Relaxed crystal structures

ZnInPS (R3m), relaxed in B3LYP:
{"group": "R3m", "cell": {"a": 4.1, "c": 19.847}, "sites": [["Zn", "3a", 0, 0, 0], ["In", "3a", 0, 0, 0.4969], ["P", "3a", 0, 0, 0.1199], ["S", "3a", 0, 0, 0.6267]]}

Zn8In7BP8S8 (R3m), relaxed in B3LYP:
{"group": "R3m", "cell": {"a": 8.048, "c": 39.177}, "sites": [["Zn", "3a", 0, 0, 0], ["Zn", "3a", 0, 0, 0.4996], ["Zn", "9b", 0.1608, 0.8392, 0.3295], ["Zn", "9b", 0.1683, 0.8317, 0.8355], ["In", "3a", 0, 0, 0.7502], ["In", "9b", 0.1663, 0.8337, 0.0842], ["In", "9b", 0.1659, 0.8341, 0.5847], ["B", "3a", 0, 0, 0.2497], ["P", "3a", 0, 0, 0.4397], ["P", "3a", 0, 0, 0.9403], ["P", "9b", 0.1419, 0.8581, 0.2685], ["P", "9b", 0.1674, 0.8326, 0.7744], ["S", "3a", 0, 0, 0.1975], ["S", "3a", 0, 0, 0.6823], ["S", "9b", 0.1661, 0.8339, 0.5197], ["S", "9b", 0.1667, 0.8333, 0.0192]]}

Zn8In7BP8S8 (R3m), no spin, relaxed in B3LYP:
{"group": "R3m", "cell": {"a": 8.048, "c": 39.177}, "sites": [["Zn", "3a", 0, 0, 0], ["Zn", "3a", 0, 0, 0.4996], ["Zn", "9b", 0.1608, 0.8392, 0.3295], ["Zn", "9b", 0.1683, 0.8317, 0.8355], ["In", "3a", 0, 0, 0.7502], ["In", "9b", 0.1663, 0.8337, 0.0842], ["In", "9b", 0.1659, 0.8341, 0.5847], ["B", "3a", 0, 0, 0.2497], ["P", "3a", 0, 0, 0.4397], ["P", "3a", 0, 0, 0.9403], ["P", "9b", 0.1419, 0.8581, 0.2685], ["P", "9b", 0.1674, 0.8326, 0.7744], ["S", "3a", 0, 0, 0.1975], ["S", "3a", 0, 0, 0.6823], ["S", "9b", 0.1661, 0.8339, 0.5197], ["S", "9b", 0.1667, 0.8333, 0.0192]]}

Zn8In7GeP8S8 (R3m), relaxed in B3LYP:
{"group": "R3m", "cell": {"a": 8.145, "c": 39.97}, "sites": [["Zn", "3a", 0, 0, 0], ["Zn", "3a", 0, 0, 0.4998], ["Zn", "9b", 0.1655, 0.8345, 0.3332], ["Zn", "9b", 0.1674, 0.8326, 0.8325], ["In", "3a", 0, 0, 0.75], ["In", "9b", 0.1665, 0.8335, 0.0847], ["In", "9b", 0.1669, 0.8331, 0.5845], ["Ge", "3a", 0, 0, 0.2504], ["P", "3a", 0, 0, 0.4401], ["P", "3a", 0, 0, 0.9403], ["P", "9b", 0.1607, 0.8393, 0.2732], ["P", "9b", 0.1657, 0.8343, 0.7729], ["S", "3a", 0, 0, 0.1841], ["S", "3a", 0, 0, 0.6855], ["S", "9b", 0.1667, 0.8333, 0.02], ["S", "9b", 0.1667, 0.8333, 0.52]]}

PdZn8In7P8S8 (R3m), relaxed in B3LYP:
{"group": "R3m", "cell": {"a": 8.081, "c": 40.097}, "sites": [["Pd", "3a", 0, 0, 0], ["Zn", "3a", 0, 0, 0.2489], ["Zn", "3a", 0, 0, 0.7492], ["Zn", "9b", 0.1637, 0.8363, 0.0831], ["Zn", "9b", 0.1683, 0.8317, 0.5828], ["In", "3a", 0, 0, 0.4993], ["In", "9b", 0.1665, 0.8335, 0.3319], ["In", "9b", 0.1668, 0.8332, 0.8311], ["P", "3a", 0, 0, 0.3085], ["P", "3a", 0, 0, 0.8087], ["P", "9b", 0.1678, 0.8322, 0.1427], ["P", "9b", 0.1794, 0.8206, 0.6424], ["S", "3a", 0, 0, 0.064], ["S", "3a", 0, 0, 0.564], ["S", "9b", 0.1666, 0.8334, 0.3958], ["S", "9b", 0.1667, 0.8333, 0.8956]]}

BeZn8In7P8S8 (R3m), relaxed in B3LYP:
{"group": "R3m", "cell": {"a": 8.062, "c": 39.531}, "sites": [["Be", "3a", 0, 0, 0], ["Zn", "3a", 0, 0, 0.2481], ["Zn", "3a", 0, 0, 0.7477], ["Zn", "9b", 0.1629, 0.8371, 0.0794], ["Zn", "9b", 0.169, 0.831, 0.5843], ["In", "3a", 0, 0, 0.4978], ["In", "9b", 0.1671, 0.8329, 0.8308], ["In", "9b", 0.1709, 0.8291, 0.3297], ["P", "3a", 0, 0, 0.3079], ["P", "3a", 0, 0, 0.8078], ["P", "9b", 0.1664, 0.8336, 0.1402], ["P", "9b", 0.1849, 0.8151, 0.6443], ["S", "3a", 0, 0, 0.0553], ["S", "3a", 0, 0, 0.5635], ["S", "9b", 0.167, 0.833, 0.3946], ["S", "9b", 0.1667, 0.8333, 0.8952]]}

Zn8In7AlP8S8 (R3m), relaxed in B3LYP:
{"group": "R3m", "cell": {"a": 8.148, "c": 39.491}, "sites": [["Zn", "3a", 0, 0, 0], ["Zn", "3a", 0, 0, 0.4999], ["Zn", "9b", 0.1649, 0.8351, 0.332], ["Zn", "9b", 0.1662, 0.8338, 0.8341], ["In", "3a", 0, 0, 0.7511], ["In", "9b", 0.1661, 0.8339, 0.5851], ["In", "9b", 0.1666, 0.8334, 0.0847], ["Al", "3a", 0, 0, 0.25], ["P", "3a", 0, 0, 0.4399], ["P", "3a", 0, 0, 0.9401], ["P", "9b", 0.1577, 0.8423, 0.2715], ["P", "9b", 0.167, 0.833, 0.7738], ["S", "3a", 0, 0, 0.1906], ["S", "3a", 0, 0, 0.6853], ["S", "9b", 0.1665, 0.8335, 0.52], ["S", "9b", 0.1667, 0.8333, 0.0197]]}

Zn8In7GaP8S8 (R3m), relaxed in B3LYP:
{"group": "R3m", "cell": {"a": 8.148, "c": 39.545}, "sites": [["Zn", "3a", 0, 0, 0], ["Zn", "3a", 0, 0, 0.4999], ["Zn", "9b", 0.1651, 0.8349, 0.3322], ["Zn", "9b", 0.1675, 0.8325, 0.8341], ["In", "3a", 0, 0, 0.7513], ["In", "9b", 0.1665, 0.8335, 0.5848], ["In", "9b", 0.1666, 0.8334, 0.0847], ["Ga", "3a", 0, 0, 0.2514], ["P", "3a", 0, 0, 0.44], ["P", "3a", 0, 0, 0.9402], ["P", "9b", 0.1592, 0.8408, 0.2719], ["P", "9b", 0.167, 0.833, 0.7738], ["S", "3a", 0, 0, 0.1903], ["S", "3a", 0, 0, 0.6855], ["S", "9b", 0.1667, 0.8333, 0.0198], ["S", "9b", 0.1665, 0.8335, 0.5199]]}

TiZn8In7P8S8 (R3m), relaxed in B3LYP:
{"group": "R3m", "cell": {"a": 8.176, "c": 39.632}, "sites": [["Ti", "3a", 0, 0, 0], ["Zn", "3a", 0, 0, 0.2475], ["Zn", "3a", 0, 0, 0.7476], ["Zn", "9b", 0.1677, 0.8323, 0.5817], ["Zn", "9b", 0.1692, 0.8308, 0.0811], ["In", "3a", 0, 0, 0.497], ["In", "9b", 0.1666, 0.8334, 0.8295], ["In", "9b", 0.1675, 0.8325, 0.3287], ["P", "3a", 0, 0, 0.3073], ["P", "3a", 0, 0, 0.8074], ["P", "9b", 0.167, 0.833, 0.141], ["P", "9b", 0.1743, 0.8257, 0.6419], ["S", "3a", 0, 0, 0.0607], ["S", "3a", 0, 0, 0.562], ["S", "9b", 0.1666, 0.8334, 0.394], ["S", "9b", 0.1666, 0.8334, 0.8943]]}

ScZn8In7P8S8 (R3m), relaxed in B3LYP:
{"group": "R3m", "cell": {"a": 8.187, "c": 39.82}, "sites": [["Sc", "3a", 0, 0, 0], ["Zn", "3a", 0, 0, 0.247], ["Zn", "3a", 0, 0, 0.747], ["Zn", "9b", 0.1669, 0.8331, 0.5806], ["Zn", "9b", 0.1696, 0.8304, 0.081], ["In", "3a", 0, 0, 0.4964], ["In", "9b", 0.1665, 0.8335, 0.8289], ["In", "9b", 0.1678, 0.8322, 0.3281], ["P", "3a", 0, 0, 0.3068], ["P", "3a", 0, 0, 0.8068], ["P", "9b", 0.1673, 0.8327, 0.1406], ["P", "9b", 0.1708, 0.8292, 0.6404], ["S", "3a", 0, 0, 0.0624], ["S", "3a", 0, 0, 0.5608], ["S", "9b", 0.1665, 0.8335, 0.3934], ["S", "9b", 0.1666, 0.8334, 0.8935]]}

Zn8In7BiP8S8 (R3m), relaxed in B3LYP:
{"group": "R3m", "cell": {"a": 8.187, "c": 40.5}, "sites": [["Zn", "3a", 0, 0, 0], ["Zn", "3a", 0, 0, 0.5], ["Zn", "9b", 0.1658, 0.8342, 0.3306], ["Zn", "9b", 0.1662, 0.8338, 0.8349], ["In", "3a", 0, 0, 0.2489], ["In", "9b", 0.1668, 0.8332, 0.0847], ["In", "9b", 0.1665, 0.8335, 0.5851], ["Bi", "3a", 0, 0, 0.747], ["P", "3a", 0, 0, 0.4405], ["P", "3a", 0, 0, 0.9405], ["P", "9b", 0.1637, 0.8363, 0.2717], ["P", "9b", 0.169, 0.831, 0.776], ["S", "3a", 0, 0, 0.1861], ["S", "3a", 0, 0, 0.6738], ["S", "9b", 0.1669, 0.8331, 0.0204], ["S", "9b", 0.1667, 0.8333, 0.5206]]}
